Relaxed structures from a DFT study of these cases:
- a layer of atomic F on the Si-terminated C54-TiSi2(111) surface; axes a < b < c, 10.3 F atoms/nm²
- subsurface interstitial F under the Si-terminated C54-TiSi2(111) surface; axes a < b < c
- inward diffusion of F at the Si-terminated C54-TiSi2(111) surface; axes a < b < c
- outward diffusion of F at the Si-terminated C54-TiSi2(111) surface; axes a < b < c
- the transition state for diffusion of F into the Si-terminated C54-TiSi2(111) surface; axes a < b < c

They can include metastable forms, forms that only their symmetry keeps from distorting, and reference structures, such as a clean host or a free molecule. Many lattices were held, and may come from another functional. Learned potentials proposed many of the starting structures, and made any amorphous part.

A slab (7 F, 36 Si and 18 Ti atoms), relaxed in rev-vdW-DF2 with the first 15 atoms held:
61
Lattice="7.6399 0 0 -3.5942 8.9087 0 0 0 24.4" pbc="T T F"
Si 1.923 2.756 5.5
Si -1.822 5.725 5.5
Si 2.073 8.695 5.5
Si 4.988 2.775 6.434
Si 1.243 5.744 6.434
Si -2.502 8.714 6.434
Ti 3.425 0.784 6.756
Ti -0.319 3.754 6.756
Ti 3.576 6.724 6.756
Ti 6.49 0.804 7.689
Ti 2.746 3.773 7.689
Ti -0.999 6.743 7.689
Si 1.183 1.783 8.011
Si 5.079 4.752 8.011
Si 1.334 7.722 8.011
Si 4.253 1.831 8.93
Si 0.515 4.791 8.932
Si 4.417 7.763 8.914
Si -1.108 2.863 9.211
Si 2.791 5.815 9.201
Si -0.947 8.796 9.223
Si 2.067 8.83 10.133
Si 1.941 2.864 10.173
Si -1.812 5.841 10.193
Ti 0.376 0.857 10.483
Ti 4.295 3.812 10.513
Ti 0.561 6.794 10.52
Ti 3.559 6.905 11.336
Ti 3.465 0.895 11.449
Ti -0.322 3.886 11.428
Si 2.024 4.792 11.738
Si 5.812 1.836 11.756
Si -1.664 7.823 11.769
Si 1.25 1.897 12.678
Si 1.406 7.816 12.742
Si 5.284 4.524 12.893
Si 7.26 0.002 12.951
Si 3.441 2.974 12.987
Si -0.186 5.936 13.038
F 4.128 5.97 13.066
Si -0.911 2.814 13.946
Si -0.897 8.886 13.9
Ti 4.997 0.991 14.241
Ti 1.333 3.981 14.316
Ti -2.403 6.97 14.565
Ti 0.46 0.987 15.152
Ti 4.444 3.701 15.25
Si -0.958 4.781 15.338
Ti 0.445 6.991 15.347
Si 2.848 8.037 15.271
Si 2.718 1.92 15.418
Si 2.922 5.742 15.502
Si -1.661 8.323 16.632
Si 5.714 2.121 16.69
Si 1.347 4.573 16.822
F -0.257 1.879 16.985
F 0.035 8.36 16.951
F 0.516 5.873 17.514
F 5.219 1.464 18.083
F 1.692 3.746 18.166
F -2.159 8.151 18.162
